Relaxed crystal structures

CuSn2 (Fm-3m), relaxed in r2SCAN:
{"group": "Fm-3m", "cell": {"a": 6.426}, "sites": [["Cu", "4a", 0, 0, 0], ["Sn", "8c", 0.25, 0.25, 0.25]]}
